Relaxed structures: Pt(111) on CaTiO3(001) (orthorhombic perovskite structure)

The metal film is strained to fit the substrate, and the learned potential PET-MAD placed it. DFT then relaxed the substrate's upper half and the film's two nearest planes, with the rest of the film rigid.

The substrate's slab alone (16 Ca, 48 O and 16 Ti atoms), relaxed in r2SCAN+rVV10:
80
Lattice="5.4347 0 0 0 15.2156 0 0 0 29.6861" pbc="T T F"
O 4.517 0.058 5.5
O 4.517 3.744 5.5
O 4.517 7.666 5.5
O 4.517 11.352 5.5
O 2.549 5.705 5.979
O 2.549 13.313 5.979
Ca 0.188 5.705 6.199
Ca 0.188 13.313 6.199
Ca 0.227 1.901 6.401
O 2.591 1.901 6.447
Ti 3.031 3.855 6.432
Ti 3.031 7.555 6.432
Ca 0.227 9.509 6.401
O 2.591 9.509 6.447
Ti 3.031 11.463 6.432
Ti 3.031 15.163 6.432
O 1.121 3.99 7.495
O 1.121 7.42 7.495
O 1.121 11.598 7.495
O 1.121 15.028 7.495
O 3.794 4.058 8.058
O 3.794 7.353 8.058
O 3.794 11.666 8.058
O 3.794 14.96 8.058
O 5.297 1.901 8.684
O 5.297 9.509 8.684
Ti 0.14 0.014 9.054
Ca 2.972 1.901 9.133
Ti 0.14 3.789 9.054
Ca 2.568 5.705 9.132
Ti 0.14 7.622 9.054
Ca 2.972 9.509 9.133
Ti 0.14 11.397 9.054
Ca 2.568 13.313 9.132
O 0.127 5.705 9.452
O 0.127 13.313 9.452
O 1.579 0.308 10.22
O 1.579 3.496 10.22
O 1.579 7.916 10.22
O 1.579 11.104 10.22
O 4.305 0.302 10.692
O 4.305 3.501 10.691
O 4.305 7.91 10.692
O 4.305 11.109 10.691
O 2.836 5.705 11.432
O 2.836 13.313 11.432
Ca 5.289 5.705 11.75
Ca 5.289 13.313 11.75
Ti 2.855 0.012 11.841
Ca 0.255 1.901 11.76
Ti 2.855 3.791 11.841
Ti 2.855 7.62 11.841
Ca 0.255 9.509 11.76
Ti 2.855 11.399 11.841
O 2.576 1.902 12.206
O 2.576 9.509 12.206
O 1.071 4.057 12.832
O 1.07 7.354 12.832
O 1.071 11.665 12.832
O 1.07 14.961 12.832
O 3.827 3.993 13.403
O 3.827 7.418 13.403
O 3.827 11.601 13.403
O 3.827 15.026 13.403
O 5.302 1.901 14.44
O 5.302 9.509 14.44
Ca 2.937 1.901 14.491
Ti 0.307 3.856 14.458
Ti 0.307 7.555 14.458
Ca 2.937 9.509 14.491
Ti 0.307 11.464 14.458
Ti 0.307 15.163 14.458
Ca 2.9 5.705 14.703
Ca 2.9 13.313 14.703
O 5.261 5.705 14.914
O 5.261 13.313 14.914
O 1.791 0.06 15.393
O 1.791 3.743 15.393
O 1.791 7.668 15.393
O 1.791 11.351 15.393

The strained film alone (48 Pt atoms), relaxed in r2SCAN+rVV10:
48
Lattice="5.4347 0 0 0 15.2156 0 0 0 29.6861" pbc="T T F"
Pt 1.581 0.924 17.794
Pt 4.298 0.924 17.794
Pt 0.222 3.46 17.794
Pt 2.94 3.46 17.794
Pt 1.581 5.995 17.794
Pt 4.298 5.995 17.794
Pt 0.222 8.531 17.794
Pt 2.94 8.531 17.794
Pt 1.581 11.067 17.794
Pt 4.298 11.067 17.794
Pt 0.222 13.603 17.794
Pt 2.94 13.603 17.794
Pt 0.222 1.871 20.017
Pt 2.94 1.871 20.017
Pt 1.581 4.407 20.017
Pt 4.298 4.407 20.017
Pt 0.222 6.943 20.017
Pt 2.94 6.943 20.017
Pt 1.581 9.479 20.017
Pt 4.298 9.479 20.017
Pt 0.222 12.015 20.017
Pt 2.94 12.015 20.017
Pt 1.581 14.551 20.017
Pt 4.298 14.551 20.017
Pt 0.223 0.252 22.199
Pt 2.94 0.252 22.199
Pt 1.581 2.787 22.199
Pt 4.299 2.787 22.199
Pt 0.223 5.323 22.199
Pt 2.94 5.323 22.199
Pt 1.581 7.859 22.199
Pt 4.299 7.859 22.199
Pt 0.223 10.395 22.199
Pt 2.94 10.395 22.199
Pt 1.581 12.931 22.199
Pt 4.299 12.931 22.199
Pt 1.581 1.097 24.466
Pt 4.299 1.097 24.466
Pt 0.223 3.633 24.466
Pt 2.94 3.633 24.466
Pt 1.581 6.169 24.466
Pt 4.299 6.169 24.466
Pt 0.223 8.705 24.466
Pt 2.94 8.705 24.466
Pt 1.581 11.241 24.466
Pt 4.299 11.241 24.466
Pt 0.223 13.776 24.466
Pt 2.94 13.776 24.466
